Relaxed structures from a DFT study of Fe on Ga's site at the As core of the 30° Shockley partial in GaAs (F-43m)

They can include metastable forms and reference structures, such as a clean host or a free molecule. Learned potentials proposed many of the starting structures, and made any amorphous part.

The defect in the dipole's cell (As288FeGa287, charge -3, net moment 4 μB), relaxed in r2SCAN:
576
Lattice="21.4436 -19.6645 0.9696 20.3312 19.6645 -0.8532 0 0 16.0337" pbc="T T T"
As 12.492 9.404 -0.369
Ga 28.727 10.239 -0.279
As 17.185 6.12 -0.196
As 24.149 6.124 -0.154
Ga 19.501 6.933 -0.157
Ga 26.455 6.944 -0.204
As 19.485 9.39 -0.166
As 26.429 9.392 -0.204
Ga 14.824 10.212 -0.24
Ga 21.801 10.207 -0.156
As 14.853 12.675 -0.208
Ga 24.21 3.672 -0.102
As 21.808 12.661 -0.117
Ga 17.185 13.486 -0.131
Ga 24.121 13.483 -0.141
As 24.146 15.934 -0.061
Ga 15.131 0.367 0.042
As 17.247 15.942 -0.042
Ga 19.579 16.776 -0.011
Ga 26.857 -2.857 0.232
Ga 12.986 -2.876 0.297
As 31.641 -3.582 0.392
Ga 10.735 -6.262 0.474
Ga 31.623 -6.065 0.491
As 10.749 -3.864 0.487
As 8.399 -6.998 0.607
Ga 6.118 -2.891 0.743
Ga 33.998 -2.805 0.861
As 6.151 -0.43 0.938
Ga 3.918 0.429 0.99
As 41.201 -0.425 1.113
Ga 38.921 0.412 1.168
As 4.227 2.878 1.212
As 34.16 -0.363 1.282
Ga 6.606 3.662 1.275
As 6.644 6.132 1.374
Ga 34.489 3.75 1.509
As 34.528 6.19 1.54
Ga 8.993 6.921 1.538
As 11.415 2.774 1.649
Ga 11.328 10.252 1.608
As 32.188 2.998 1.676
As 13.681 6.114 1.703
Ga 29.907 7.003 1.675
As 29.894 9.438 1.7
As 9.545 -0.619 1.811
Ga 13.721 3.642 1.762
Ga 27.674 3.683 1.849
As 27.62 6.138 1.792
Ga 16.003 6.932 1.792
As 15.996 9.395 1.778
As 22.961 9.389 1.844
Ga 18.32 10.208 1.835
Ga 25.271 10.209 1.809
As 25.269 12.656 1.845
As 18.423 2.851 1.891
As 25.378 2.857 1.907
Ga 20.73 3.666 1.909
As 20.675 6.121 1.855
Ga 22.985 6.937 1.851
As 18.338 12.667 1.876
Ga 20.66 13.487 1.898
As 23.218 -0.42 2.042
As 30.04 -0.404 1.953
Ga 11.757 0.335 2.026
Ga 25.514 0.404 2.005
As 20.708 15.942 1.984
Ga 23.028 16.776 1.968
As 16.294 -0.424 2.079
Ga 18.574 0.399 2.051
As 18.727 -16.788 2.213
Ga 21.043 -15.96 2.182
As 21.043 -3.687 2.185
Ga 16.404 -2.872 2.209
Ga 23.351 -2.871 2.187
As 21.109 -13.503 2.254
Ga 16.501 -12.667 2.314
Ga 23.434 -12.688 2.265
As 16.505 -10.22 2.335
As 23.453 -10.229 2.29
Ga 18.814 -9.405 2.291
Ga 25.78 -9.417 2.334
As 18.791 -6.955 2.271
As 25.769 -6.958 2.304
Ga 14.165 -6.16 2.349
Ga 21.101 -6.139 2.255
As 14.123 -3.722 2.296
As 28.05 -3.676 2.281
Ga 30.37 -2.818 2.318
Ga 28.093 -6.134 2.374
Ga 9.565 -2.969 2.436
Ga 32.167 0.658 2.377
As 30.45 -10.259 2.476
Ga 11.883 -9.439 2.463
As 11.871 -7.009 2.484
As 32.792 -6.932 2.531
Ga 7.244 -6.188 2.63
As 7.26 -3.754 2.695
Ga 35.133 -6.15 2.755
As 35.188 -3.691 2.844
Ga 7.54 0.375 2.846
Ga 37.545 -2.89 2.942
As 2.809 -0.424 2.987
Ga 0.537 0.418 3.044
As 37.783 -0.436 3.156
Ga 35.503 0.367 3.25
As 7.799 2.817 3.282
As 35.615 2.856 3.464
Ga 10.183 3.572 3.58
As 10.164 6.068 3.576
Ga 33.38 6.998 3.565
As 12.493 9.403 3.64
Ga 31.081 3.853 3.692
As 31.05 6.266 3.683
Ga 12.491 6.921 3.682
Ga 28.739 10.235 3.726
As 14.924 2.842 3.819
As 28.839 2.865 3.841
As 17.185 6.12 3.814
Ga 26.461 6.954 3.802
As 19.488 9.392 3.842
As 26.434 9.402 3.803
Ga 14.823 10.216 3.77
As 14.846 12.682 3.803
As 21.911 2.852 3.925
Ga 17.238 3.66 3.877
Ga 24.21 3.672 3.905
As 24.156 6.126 3.853
Ga 19.503 6.934 3.852
Ga 21.805 10.211 3.852
As 21.818 12.667 3.89
Ga 17.179 13.487 3.883
Ga 24.135 13.492 3.866
As 24.181 15.947 3.941
Ga 22.054 0.4 4.038
Ga 28.91 0.385 3.977
As 17.234 15.944 3.979
Ga 19.566 16.775 4.004
As 12.792 -0.45 4.123
As 19.765 -0.419 4.056
As 26.626 -0.419 4.053
Ga 15.083 0.389 4.051
As 22.184 -16.784 4.179
Ga 17.578 -15.964 4.235
Ga 24.523 -15.961 4.191
As 17.578 -3.693 4.213
As 24.531 -3.692 4.216
Ga 19.874 -2.87 4.18
Ga 26.846 -2.864 4.249
As 17.642 -13.506 4.301
As 24.59 -13.502 4.272
Ga 19.955 -12.685 4.267
Ga 26.93 -12.697 4.336
As 19.969 -10.229 4.292
Ga 22.286 -9.413 4.29
As 15.331 -6.968 4.342
As 22.268 -6.958 4.269
Ga 17.631 -6.141 4.278
Ga 24.587 -6.146 4.293
Ga 12.949 -2.894 4.285
As 13.05 -10.235 4.443
As 26.954 -10.229 4.351
Ga 15.352 -9.409 4.354
As 29.298 -6.933 4.404
As 31.657 -3.581 4.397
Ga 29.289 -9.411 4.454
Ga 10.697 -6.155 4.482
Ga 31.628 -6.066 4.496
As 10.658 -3.707 4.487
As 8.395 -6.99 4.616
Ga 6.173 -2.893 4.742
Ga 34.037 -2.844 4.855
As 6.357 -0.431 4.866
Ga 32.251 0.653 4.861
Ga 4.062 0.409 4.954
As 41.151 -0.425 5.145
Ga 38.866 0.413 5.212
As 4.25 2.87 5.212
As 34.372 -0.43 5.279
Ga 6.616 3.658 5.281
As 6.651 6.129 5.373
Ga 34.509 3.755 5.487
As 34.536 6.194 5.547
Ga 8.997 6.916 5.549
As 32.225 2.978 5.64
Ga 11.328 10.251 5.617
As 11.395 2.794 5.677
As 13.679 6.112 5.719
Ga 29.903 7.015 5.714
As 29.892 9.448 5.722
Ga 13.721 3.641 5.792
Ga 27.666 3.689 5.828
As 27.617 6.144 5.801
Ga 16.004 6.932 5.803
As 15.997 9.394 5.784
Ga 18.322 10.207 5.843
Ga 25.272 10.208 5.819
As 30.238 -0.348 5.947
As 18.431 2.853 5.904
As 25.372 2.858 5.916
Ga 20.737 3.667 5.919
As 20.678 6.122 5.863
Ga 22.988 6.937 5.857
As 22.962 9.39 5.852
As 18.345 12.665 5.88
As 25.267 12.655 5.858
Ga 20.666 13.488 5.903
Ga 18.583 0.401 6.036
Ga 25.48 0.404 6.043
As 20.722 15.944 5.984
Ga 23.045 16.782 5.967
As 16.299 -0.422 6.055
As 23.195 -0.423 6.069
Ga 11.602 0.361 6.104
As 18.716 -16.787 6.225
Ga 21.037 -15.96 6.194
As 21.041 -3.689 6.2
Ga 16.402 -2.872 6.204
Ga 23.348 -2.873 6.2
As 21.106 -13.503 6.265
Ga 16.508 -12.666 6.321
Ga 23.431 -12.683 6.275
As 16.508 -10.22 6.349
As 23.455 -10.225 6.298
Ga 18.816 -9.405 6.302
Ga 25.783 -9.412 6.343
As 18.791 -6.955 6.286
As 25.777 -6.95 6.312
Ga 14.162 -6.151 6.346
Ga 21.1 -6.14 6.267
As 14.114 -3.706 6.287
As 28.073 -3.656 6.285
Ga 30.398 -2.781 6.316
Ga 28.104 -6.119 6.379
As 30.451 -10.263 6.483
Ga 11.881 -9.43 6.453
As 11.867 -6.997 6.454
As 32.788 -6.933 6.541
Ga 7.241 -6.188 6.646
Ga 9.545 -2.965 6.568
As 7.244 -3.756 6.729
Ga 35.128 -6.149 6.774
As 35.173 -3.688 6.879
As 2.87 -0.417 6.944
Ga 37.525 -2.879 6.962
As 9.584 -0.602 7.03
Ga 0.587 0.416 7.013
Ga 7.411 0.397 6.955
As 37.699 -0.418 7.208
Ga 35.408 0.446 7.337
As 7.772 2.834 7.304
As 35.599 2.903 7.483
Ga 10.17 3.569 7.628
As 10.158 6.067 7.591
Ga 33.374 6.998 7.571
As 12.493 9.404 7.648
Ga 31.082 3.735 7.677
As 31.07 6.185 7.681
Ga 12.486 6.923 7.697
Ga 28.728 10.246 7.738
As 14.935 2.841 7.835
As 28.81 2.889 7.839
As 17.19 6.127 7.824
Ga 26.456 6.946 7.813
As 26.43 9.396 7.813
Ga 14.826 10.212 7.778
As 14.854 12.675 7.809
Ga 28.995 0.444 7.911
As 21.91 2.852 7.938
Ga 17.241 3.668 7.887
Ga 24.212 3.673 7.915
As 24.151 6.126 7.864
Ga 19.507 6.938 7.861
As 19.489 9.394 7.851
Ga 21.805 10.212 7.861
As 21.814 12.667 7.9
Ga 17.186 13.486 7.886
Ga 24.128 13.492 7.877
As 26.697 -0.407 8.03
As 17.251 15.943 7.974
As 24.164 15.944 7.954
Ga 19.584 16.776 8.005
As 12.895 -0.432 8.093
As 19.73 -0.418 8.072
Ga 15.157 0.387 8.056
Ga 22.024 0.398 8.055
As 22.196 -16.786 8.18
Ga 24.534 -15.965 8.193
As 17.56 -3.687 8.222
As 24.541 -3.685 8.223
Ga 19.86 -2.869 8.189
Ga 17.58 -15.959 8.251
As 17.642 -13.502 8.313
As 24.594 -13.504 8.274
Ga 19.955 -12.684 8.278
Ga 26.935 -12.704 8.341
As 19.973 -10.228 8.302
Ga 22.29 -9.411 8.3
As 15.315 -6.96 8.35
As 22.274 -6.956 8.277
Ga 17.619 -6.136 8.286
Ga 24.594 -6.141 8.3
Ga 12.958 -2.884 8.294
Ga 26.858 -2.856 8.25
As 26.955 -10.234 8.357
Ga 15.341 -9.406 8.36
As 29.294 -6.932 8.411
As 31.641 -3.581 8.408
As 13.033 -10.223 8.451
Ga 29.288 -9.409 8.459
Ga 10.734 -6.241 8.497
Ga 31.623 -6.065 8.506
As 10.719 -3.838 8.507
As 8.401 -6.99 8.627
Ga 6.139 -2.867 8.764
Ga 33.998 -2.805 8.878
As 6.228 -0.406 8.949
Ga 3.971 0.418 8.997
As 41.212 -0.425 9.127
Ga 38.929 0.411 9.183
As 4.233 2.875 9.228
As 34.159 -0.363 9.299
Ga 6.605 3.661 9.309
As 6.647 6.133 9.389
Ga 34.488 3.751 9.525
As 34.528 6.191 9.556
Ga 8.992 6.931 9.558
Ga 11.329 10.255 9.625
As 11.409 2.784 9.697
As 32.188 2.999 9.693
As 13.682 6.12 9.727
Ga 29.908 7.008 9.692
As 29.894 9.443 9.717
Ga 13.718 3.649 9.803
As 27.621 6.14 9.809
Ga 16.005 6.936 9.814
As 15.998 9.398 9.796
Ga 25.272 10.211 9.827
As 18.427 2.854 9.915
As 25.379 2.858 9.924
Ga 20.733 3.667 9.928
Ga 27.675 3.685 9.867
As 20.677 6.122 9.874
Ga 22.986 6.939 9.868
As 22.962 9.391 9.862
Ga 18.322 10.211 9.853
As 18.341 12.669 9.892
As 25.27 12.658 9.863
Ga 20.663 13.489 9.914
As 9.534 -0.601 9.955
As 30.04 -0.405 9.969
Ga 25.514 0.405 10.023
As 20.715 15.944 10
Ga 23.038 16.779 9.984
As 16.275 -0.414 10.105
As 23.217 -0.42 10.06
Ga 11.747 0.343 10.113
Ga 18.561 0.401 10.067
As 18.73 -16.789 10.229
Ga 21.047 -15.961 10.198
As 21.042 -3.686 10.203
Ga 16.39 -2.864 10.221
Ga 23.351 -2.871 10.204
As 21.112 -13.505 10.271
Ga 16.501 -12.666 10.331
Ga 23.436 -12.689 10.282
As 23.455 -10.23 10.307
Ga 18.814 -9.403 10.308
As 18.791 -6.953 10.289
As 25.77 -6.959 10.321
Ga 21.1 -6.138 10.271
As 14.101 -3.694 10.309
As 28.051 -3.677 10.298
Ga 30.371 -2.818 10.335
As 16.505 -10.219 10.353
Ga 25.782 -9.419 10.35
Ga 14.154 -6.138 10.361
Ga 28.094 -6.134 10.391
Ga 32.167 0.659 10.394
As 30.449 -10.253 10.488
Ga 11.88 -9.424 10.483
As 11.864 -6.99 10.511
As 32.792 -6.93 10.546
Ga 9.562 -2.946 10.502
Ga 7.244 -6.181 10.651
As 7.26 -3.749 10.719
Ga 35.134 -6.148 10.771
As 35.189 -3.69 10.86
Ga 37.547 -2.89 10.957
As 2.836 -0.421 10.996
Ga 7.56 0.391 10.95
Ga 0.557 0.416 11.054
As 37.785 -0.436 11.17
Ga 35.504 0.368 11.265
As 7.804 2.84 11.311
As 35.616 2.856 11.479
Ga 10.194 3.599 11.649
As 10.161 6.089 11.587
Ga 33.38 7 11.58
Ga 31.081 3.854 11.708
As 31.05 6.267 11.699
Ga 12.489 6.933 11.705
As 12.495 9.412 11.656
Ga 28.74 10.24 11.744
As 14.919 2.843 11.845
As 17.185 6.122 11.834
Ga 26.461 6.955 11.819
As 26.434 9.404 11.82
Ga 14.825 10.221 11.787
As 14.848 12.686 11.82
As 21.91 2.853 11.944
As 28.839 2.866 11.858
Ga 17.227 3.661 11.897
Ga 24.21 3.672 11.922
As 24.156 6.126 11.87
Ga 19.501 6.935 11.87
As 19.488 9.393 11.859
Ga 21.804 10.211 11.87
As 21.817 12.667 11.907
Ga 17.18 13.49 11.899
Ga 24.132 13.492 11.885
Ga 28.91 0.385 11.994
As 17.236 15.946 11.994
As 24.178 15.945 11.962
Ga 19.567 16.776 12.018
As 19.756 -0.417 12.071
As 26.626 -0.42 12.069
Ga 15.028 0.38 12.077
Ga 22.047 0.4 12.052
As 22.188 -16.785 12.195
Ga 24.526 -15.963 12.207
As 17.568 -3.687 12.226
As 24.53 -3.692 12.233
Ga 19.865 -2.868 12.194
As 12.736 -0.387 12.233
Ga 17.579 -15.964 12.251
As 17.643 -13.506 12.317
As 24.593 -13.503 12.288
Ga 19.956 -12.685 12.283
As 19.97 -10.229 12.308
Ga 22.287 -9.413 12.307
As 22.268 -6.958 12.285
Ga 17.626 -6.134 12.292
Ga 24.588 -6.146 12.309
Ga 26.846 -2.864 12.266
Ga 12.939 -2.817 12.302
Ga 26.934 -12.699 12.355
As 26.956 -10.23 12.368
Ga 15.349 -9.4 12.367
As 15.325 -6.957 12.352
As 29.299 -6.933 12.421
As 31.657 -3.58 12.414
As 13.05 -10.233 12.457
Ga 29.29 -9.41 12.471
Ga 10.694 -6.127 12.517
Ga 31.629 -6.065 12.513
As 10.659 -3.681 12.548
As 8.398 -6.986 12.635
Ga 6.169 -2.896 12.767
Ga 34.038 -2.843 12.871
As 6.336 -0.437 12.922
Ga 32.251 0.654 12.877
Ga 4.053 0.412 12.991
As 41.155 -0.423 13.152
Ga 38.869 0.413 13.223
As 4.247 2.873 13.231
As 34.373 -0.429 13.294
Ga 6.614 3.66 13.306
As 6.653 6.131 13.394
Ga 34.51 3.755 13.502
As 34.537 6.193 13.561
Ga 9 6.921 13.568
Ga 11.328 10.254 13.635
As 11.374 2.716 13.658
As 32.226 2.978 13.656
As 13.678 6.115 13.732
Ga 29.902 7.014 13.731
As 29.893 9.447 13.738
Ga 13.651 3.636 13.79
Ga 27.666 3.688 13.844
As 27.616 6.143 13.817
Ga 15.997 6.935 13.82
As 15.998 9.398 13.801
Ga 25.269 10.204 13.836
As 18.426 2.851 13.92
As 25.372 2.857 13.933
Ga 20.731 3.665 13.937
As 20.676 6.12 13.88
Ga 22.985 6.935 13.874
As 22.959 9.387 13.869
Ga 18.322 10.209 13.86
As 25.262 12.65 13.875
As 18.343 12.666 13.897
Ga 20.664 13.488 13.92
As 30.239 -0.348 13.963
As 20.716 15.943 14.001
Ga 23.036 16.78 13.984
As 16.29 -0.42 14.069
As 23.192 -0.423 14.083
Ga 18.57 0.398 14.052
Ga 25.478 0.403 14.058
As 18.717 -16.787 14.241
Ga 21.038 -15.96 14.209
As 21.037 -3.688 14.214
Ga 16.391 -2.867 14.22
Ga 23.345 -2.874 14.215
Fe 11.554 0.344 14.226
As 21.107 -13.503 14.28
Ga 16.507 -12.663 14.335
Ga 23.432 -12.684 14.291
As 23.455 -10.225 14.315
Ga 18.815 -9.402 14.317
As 18.789 -6.953 14.299
As 25.777 -6.95 14.329
Ga 21.098 -6.139 14.282
As 14.105 -3.696 14.295
As 28.073 -3.657 14.302
Ga 30.399 -2.781 14.333
As 16.507 -10.217 14.361
Ga 25.784 -9.412 14.36
Ga 14.161 -6.136 14.359
Ga 28.105 -6.12 14.397
As 30.451 -10.259 14.501
Ga 11.882 -9.434 14.467
As 11.873 -7.004 14.468
As 32.789 -6.93 14.559
Ga 9.531 -2.937 14.643
Ga 7.236 -6.195 14.662
Ga 35.129 -6.147 14.791
As 7.239 -3.767 14.752
As 35.173 -3.687 14.896
Ga 37.525 -2.878 14.977
As 2.845 -0.419 14.966
Ga 0.569 0.417 15.031
Ga 7.372 0.366 15.024
As 9.578 -0.555 15.126
As 37.7 -0.417 15.221
As 7.765 2.817 15.321
Ga 35.408 0.446 15.352
As 35.598 2.904 15.5
Ga 10.179 3.556 15.576
As 10.156 6.062 15.607
Ga 33.376 6.993 15.586
Ga 31.082 3.733 15.694
As 31.07 6.183 15.697
Ga 12.482 6.922 15.704
As 14.916 2.826 15.827
Ga 28.995 0.444 15.928
As 28.81 2.888 15.856
Ga 17.218 3.658 15.897
As 26.696 -0.408 16.046
As 21.908 2.85 15.953
As 12.891 -0.463 16.082
As 19.731 -0.418 16.084
Ga 22.023 0.397 16.07
As 22.191 -16.785 16.198
Ga 24.529 -15.963 16.209
As 17.561 -3.688 16.234
As 24.539 -3.685 16.238
Ga 19.859 -2.869 16.204
Ga 17.579 -15.958 16.266
As 17.641 -13.5 16.328
As 24.593 -13.503 16.291
Ga 19.955 -12.683 16.293
As 19.972 -10.227 16.317
Ga 22.289 -9.41 16.316
As 22.273 -6.955 16.293
Ga 17.619 -6.136 16.302
Ga 24.593 -6.141 16.316
Ga 26.934 -12.702 16.358
As 26.955 -10.233 16.376
Ga 15.342 -9.406 16.375
As 15.317 -6.961 16.36
As 29.294 -6.933 16.431
As 13.036 -10.229 16.465
Ga 29.288 -9.411 16.478
